Relaxed crystal structures

K2Cr3S6 (C2/m), relaxed in r2SCAN:
{"group": "C2/m", "cell": {"a": 6.071, "b": 10.514, "c": 7.685, "beta": 105.23}, "sites": [["K", "4g", 0, 0.1668, 0], ["Cr", "2c", 0, 0, 0.5], ["Cr", "4h", 0, 0.3335, 0.5], ["S", "4i", 0.276, 0, 0.3226], ["S", "8j", 0.2262, 0.1659, 0.6767]]}

KCr4S8 (R-3m), relaxed in r2SCAN:
{"group": "R-3m", "cell": {"a": 6.58, "c": 24.234}, "sites": [["K", "3a", 0, 0, 0], ["Cr", "3b", 0, 0, 0.5], ["Cr", "9d", 0.5, 0, 0.5], ["S", "6c", 0, 0, 0.2247], ["S", "18h", 0.4995, 0.5005, 0.2245]]}

K5Cr8S16 (R-3m), relaxed in r2SCAN:
{"group": "R-3m", "cell": {"a": 7.076, "c": 44.642}, "sites": [["K", "3a", 0, 0, 0], ["K", "3b", 0, 0, 0.5], ["K", "9d", 0.5, 0, 0.5], ["Cr", "6c", 0, 0, 0.2486], ["Cr", "18h", 0.5018, 0.4982, 0.2488], ["S", "6c", 0, 0, 0.1151], ["S", "18h", 0.5007, 0.4993, 0.1147], ["S", "6c", 0, 0, 0.3924], ["S", "18h", 0.5002, 0.4998, 0.3899]]}

KCr21S36 (P-3m1), relaxed in r2SCAN:
{"group": "P-3m1", "cell": {"a": 10.279, "c": 13.31}, "sites": [["K", "1a", 0, 0, 0], ["Cr", "1b", 0, 0, 0.5], ["Cr", "2d", "1/3", "2/3", 0.4999], ["Cr", "2c", 0, 0, 0.28], ["Cr", "2d", "1/3", "2/3", 0.2693], ["Cr", "2d", "1/3", "2/3", 0.7296], ["Cr", "12j", 0.334, 0.0011, 0.2935], ["S", "6i", 0.1146, 0.8854, 0.1925], ["S", "6i", 0.4484, 0.5516, 0.1921], ["S", "6i", 0.7817, 0.2183, 0.1911], ["S", "6i", 0.226, 0.774, 0.3901], ["S", "6i", 0.559, 0.441, 0.3918], ["S", "6i", 0.8911, 0.1089, 0.3938]]}

KCr22S36 (P-1), relaxed in r2SCAN:
{"group": "P-1", "cell": {"a": 5.958, "b": 10.317, "c": 19.069, "alpha": 90.18, "beta": 89.76, "gamma": 90.11}, "sites": [["K", "1b", 0, 0, 0.5], ["Cr", "1a", 0, 0, 0], ["Cr", "1e", 0.5, 0.5, 0], ["Cr", "2i", -0.0013, 0.3359, 0.9908], ["Cr", "2i", 0.5016, 0.8305, 0.9902], ["Cr", "2i", -0.0025, 0.334, 0.1504], ["Cr", "2i", 0.4989, 0.834, 0.149], ["Cr", "2i", 0.0035, 0.3327, 0.3087], ["Cr", "2i", 0.4934, 0.8306, 0.3047], ["Cr", "2i", -0.0026, 0.0004, 0.2914], ["Cr", "2i", 0.4901, 0.5029, 0.2957], ["Cr", "2i", 0.4972, 0.1672, 0.2934], ["Cr", "2i", -0.0004, 0.6693, 0.2941], ["S", "2i", 0.3344, -0.0093, 0.0691], ["S", "2i", 0.846, 0.1732, 0.0697], ["S", "2i", 0.3172, 0.3392, 0.071], ["S", "2i", 0.8323, 0.4911, 0.071], ["S", "2i", 0.3459, 0.6713, 0.0704], ["S", "2i", 0.818, 0.8365, 0.0691], ["S", "2i", 0.6575, -0.0045, 0.224], ["S", "2i", 0.1583, 0.1748, 0.2252], ["S", "2i", 0.6772, 0.3346, 0.2263], ["S", "2i", 0.1587, 0.495, 0.2255], ["S", "2i", 0.6579, 0.6732, 0.2247], ["S", "2i", 0.1743, 0.8336, 0.2234], ["S", "2i", 0.3236, 0.0057, 0.3633], ["S", "2i", 0.8238, 0.1614, 0.3641], ["S", "2i", 0.3421, 0.3336, 0.3655], ["S", "2i", 0.8246, 0.5065, 0.3602], ["S", "2i", 0.3221, 0.6631, 0.3665], ["S", "2i", 0.8386, 0.8354, 0.3634]]}

KCr22S36 (P-1), relaxed in r2SCAN+U:
{"group": "P-1", "cell": {"a": 6.017, "b": 10.411, "c": 19.071, "alpha": 90.26, "beta": 89.79, "gamma": 90.11}, "sites": [["K", "1b", 0, 0, 0.5], ["Cr", "1a", 0, 0, 0], ["Cr", "1e", 0.5, 0.5, 0], ["Cr", "2i", 0.0004, 0.3334, 0.9906], ["Cr", "2i", 0.4999, 0.833, 0.9901], ["Cr", "2i", -0.002, 0.3344, 0.1503], ["Cr", "2i", 0.4984, 0.8343, 0.1489], ["Cr", "2i", -0.0012, 0.3348, 0.3095], ["Cr", "2i", 0.4963, 0.8342, 0.3054], ["Cr", "2i", -0.0018, 0.0016, 0.2916], ["Cr", "2i", 0.4923, 0.504, 0.2938], ["Cr", "2i", 0.4993, 0.1671, 0.2929], ["Cr", "2i", -0.0024, 0.6707, 0.2935], ["S", "2i", 0.3331, -0.0095, 0.0694], ["S", "2i", 0.8473, 0.1727, 0.0699], ["S", "2i", 0.3169, 0.3386, 0.0699], ["S", "2i", 0.8336, 0.4902, 0.0696], ["S", "2i", 0.3468, 0.6726, 0.0693], ["S", "2i", 0.8165, 0.8382, 0.0692], ["S", "2i", 0.6583, -0.0044, 0.224], ["S", "2i", 0.1586, 0.1766, 0.2259], ["S", "2i", 0.6795, 0.3349, 0.2262], ["S", "2i", 0.156, 0.4953, 0.2258], ["S", "2i", 0.6577, 0.6749, 0.2244], ["S", "2i", 0.1767, 0.8347, 0.224], ["S", "2i", 0.3234, 0.0083, 0.3638], ["S", "2i", 0.8237, 0.1619, 0.3642], ["S", "2i", 0.3427, 0.3349, 0.3631], ["S", "2i", 0.8226, 0.5087, 0.3612], ["S", "2i", 0.3218, 0.6634, 0.3644], ["S", "2i", 0.8413, 0.8367, 0.3639]]}

KCr27S42 (P-3), relaxed in r2SCAN:
{"group": "P-3", "cell": {"a": 9.11, "c": 19.178}, "sites": [["K", "1b", 0, 0, 0.5], ["Cr", "1a", 0, 0, 0], ["Cr", "6g", 0.1548, 0.44, 0.9932], ["Cr", "6g", 0.133, 0.4186, 0.1489], ["Cr", "2c", 0, 0, 0.293], ["Cr", "6g", 0.1361, 0.4205, 0.3055], ["Cr", "6g", 0.8707, 0.5758, 0.2932], ["S", "2d", "2/3", "1/3", 0.0779], ["S", "6g", 0.7991, 0.76, 0.0671], ["S", "6g", 0.5223, 0.9042, 0.0717], ["S", "2d", "1/3", "2/3", 0.2155], ["S", "6g", 0.1853, 0.2439, 0.2225], ["S", "6g", 0.4657, 0.0878, 0.2237], ["S", "2d", "2/3", "1/3", 0.3534], ["S", "6g", 0.8201, 0.7617, 0.3629], ["S", "6g", 0.5243, 0.9065, 0.3663]]}

KCr15S24 (P2/m), relaxed in r2SCAN:
{"group": "P2/m", "cell": {"a": 5.963, "b": 10.348, "c": 13.29, "beta": 88.05}, "sites": [["K", "1h", 0.5, 0.5, 0.5], ["Cr", "1a", 0, 0, 0], ["Cr", "2i", 0, 0.3305, 0], ["Cr", "2m", 0.0024, 0, 0.2285], ["Cr", "4o", 0.0005, 0.3316, 0.2209], ["Cr", "2n", 0.4791, 0.5, 0.2046], ["Cr", "4o", 0.4745, 0.1663, 0.2077], ["S", "2m", 0.3149, 0, 0.1076], ["S", "4o", 0.3196, 0.3321, 0.1048], ["S", "2n", 0.8355, 0.5, 0.1038], ["S", "4o", 0.8326, 0.1656, 0.1071], ["S", "2m", 0.641, 0, 0.3006], ["S", "4o", 0.6424, 0.3334, 0.3011], ["S", "2n", 0.1518, 0.5, 0.3132], ["S", "4o", 0.1526, 0.1684, 0.3172]]}

KCr15S24 (P2), relaxed in r2SCAN:
{"group": "P2", "cell": {"a": 5.959, "b": 10.321, "c": 13.364, "beta": 89.42}, "sites": [["K", "1d", 0.5, 0.4981, 0.5], ["Cr", "1a", 0, 0.0006, 0], ["Cr", "1a", 0, 0.338, 0], ["Cr", "1c", 0.5, 0.8305, 0], ["Cr", "2e", -0.0091, 0.0007, 0.2227], ["Cr", "2e", 0.007, 0.3338, 0.2229], ["Cr", "2e", 0.0031, 0.6676, 0.2077], ["Cr", "2e", 0.5004, 0.4999, 0.2036], ["Cr", "2e", 0.4865, 0.1668, 0.2102], ["Cr", "2e", 0.4805, 0.8321, 0.227], ["S", "2e", 0.3248, -0.0033, 0.1052], ["S", "2e", 0.3239, 0.3333, 0.1071], ["S", "2e", 0.3392, 0.6725, 0.108], ["S", "2e", 0.841, 0.497, 0.1078], ["S", "2e", 0.8347, 0.1666, 0.105], ["S", "2e", 0.8275, 0.837, 0.1053], ["S", "2e", 0.6536, 0.0052, 0.3094], ["S", "2e", 0.6529, 0.3323, 0.3041], ["S", "2e", 0.6678, 0.6635, 0.3055], ["S", "2e", 0.1685, 0.5058, 0.3072], ["S", "2e", 0.1662, 0.1632, 0.3134], ["S", "2e", 0.1472, 0.8311, 0.3145]]}

KCr20S32 (C2/m), relaxed in r2SCAN:
{"group": "C2/m", "cell": {"a": 11.905, "b": 13.791, "c": 13.337, "beta": 87.6}, "sites": [["K", "2c", 0, 0, 0.5], ["Cr", "8j", 0.2507, 0.1234, 0.0002], ["Cr", "8j", 0.2499, 0.1247, 0.2241], ["Cr", "8j", 0.7496, 0.1267, 0.2241], ["Cr", "4i", 0.9873, 0, 0.2049], ["Cr", "4i", 0.4866, 0, 0.2083], ["Cr", "8j", 0.9867, 0.25, 0.2064], ["S", "8j", 0.9083, 0.1249, 0.1053], ["S", "8j", 0.4088, 0.1246, 0.106], ["S", "4i", 0.1663, 0, 0.1068], ["S", "4i", 0.6659, 0, 0.1071], ["S", "8j", 0.1673, 0.2501, 0.1056], ["S", "8j", 0.0687, 0.1251, 0.3009], ["S", "8j", 0.5691, 0.1255, 0.2997], ["S", "4i", 0.8241, 0, 0.3147], ["S", "4i", 0.324, 0, 0.3166], ["S", "8j", 0.8246, 0.2504, 0.3161]]}

KCr24S36 (P-3m1), relaxed in r2SCAN:
{"group": "P-3m1", "cell": {"a": 10.344, "c": 13.513}, "sites": [["K", "1a", 0, 0, 0], ["Cr", "6h", 0.3335, 0, 0.5], ["Cr", "2c", 0, 0, 0.2939], ["Cr", "2d", "1/3", "2/3", 0.2914], ["Cr", "2d", "1/3", "2/3", 0.7094], ["Cr", "12j", 0.3348, 0.0008, 0.2825], ["S", "6i", 0.1088, 0.8912, 0.1952], ["S", "6i", 0.4422, 0.5578, 0.1942], ["S", "6i", 0.7755, 0.2245, 0.1938], ["S", "6i", 0.2204, 0.7796, 0.3974], ["S", "6i", 0.5539, 0.4461, 0.3967], ["S", "6i", 0.8869, 0.1131, 0.3973]]}

KCr20S32 (P2/m), relaxed in r2SCAN:
{"group": "P2/m", "cell": {"a": 17.774, "b": 6.898, "c": 8.638, "beta": 104.11}, "sites": [["K", "1a", 0, 0, 0], ["Cr", "2k", 0, 0.2501, 0.5], ["Cr", "1g", 0.5, 0, 0.5], ["Cr", "1h", 0.5, 0.5, 0.5], ["Cr", "2m", 0.1536, 0, 0.4743], ["Cr", "2n", 0.1535, 0.5, 0.4731], ["Cr", "4o", 0.6567, 0.2502, 0.4667], ["Cr", "2m", 0.204, 0, 0.8426], ["Cr", "2n", 0.2026, 0.5, 0.8423], ["Cr", "4o", 0.7048, 0.2499, 0.8367], ["S", "2m", 0.0739, 0, 0.6558], ["S", "2n", 0.074, 0.5, 0.6548], ["S", "4o", 0.5767, 0.25, 0.6489], ["S", "4o", 0.2351, 0.2503, 0.6564], ["S", "2m", 0.7381, 0, 0.651], ["S", "2n", 0.738, 0.5, 0.6513], ["S", "2m", 0.4136, 0, 0.6786], ["S", "2n", 0.4136, 0.5, 0.6788], ["S", "4o", 0.9144, 0.2499, 0.6785], ["S", "2m", 0.3283, 0, 1.0097], ["S", "2n", 0.3275, 0.5, 1.009], ["S", "4o", 0.8304, 0.2494, 1.0047]]}

KCr20S32 (Cm), relaxed in r2SCAN:
{"group": "Cm", "cell": {"a": 11.905, "b": 13.791, "c": 13.44, "beta": 81.43}, "sites": [["K", "2a", 0.9336, 0, 0.502], ["Cr", "4b", 0.2504, 0.1263, 0], ["Cr", "4b", 0.7493, 0.1269, 0], ["Cr", "4b", 0.2228, 0.1245, 0.227], ["Cr", "4b", 0.7784, 0.1254, 0.7791], ["Cr", "4b", 0.7218, 0.1261, 0.2223], ["Cr", "4b", 0.2766, 0.1253, 0.7719], ["Cr", "2a", 0.9633, 0, 0.2039], ["Cr", "2a", 0.038, 0, 0.7933], ["Cr", "2a", 0.4614, 0, 0.2091], ["Cr", "2a", 0.5366, 0, 0.7937], ["Cr", "4b", 0.9607, 0.2494, 0.2077], ["Cr", "4b", 0.0389, 0.2507, 0.7923], ["S", "4b", 0.8962, 0.1256, 0.1046], ["S", "4b", 0.1053, 0.1255, 0.8928], ["S", "4b", 0.395, 0.1252, 0.1074], ["S", "4b", 0.6031, 0.1253, 0.8952], ["S", "2a", 0.1555, 0, 0.1069], ["S", "2a", 0.8463, 0, 0.8961], ["S", "2a", 0.6537, 0, 0.1044], ["S", "2a", 0.3443, 0, 0.8928], ["S", "4b", 0.1526, 0.2496, 0.1074], ["S", "4b", 0.8473, 0.2503, 0.8928], ["S", "4b", 0.0316, 0.1244, 0.3018], ["S", "4b", 0.9678, 0.1251, 0.698], ["S", "4b", 0.5329, 0.1252, 0.3005], ["S", "4b", 0.4673, 0.1247, 0.6997], ["S", "2a", 0.7857, 0, 0.3137], ["S", "2a", 0.2126, 0, 0.6815], ["S", "2a", 0.2867, 0, 0.3188], ["S", "2a", 0.7141, 0, 0.6862], ["S", "4b", 0.7853, 0.2489, 0.3171], ["S", "4b", 0.2146, 0.252, 0.683]]}
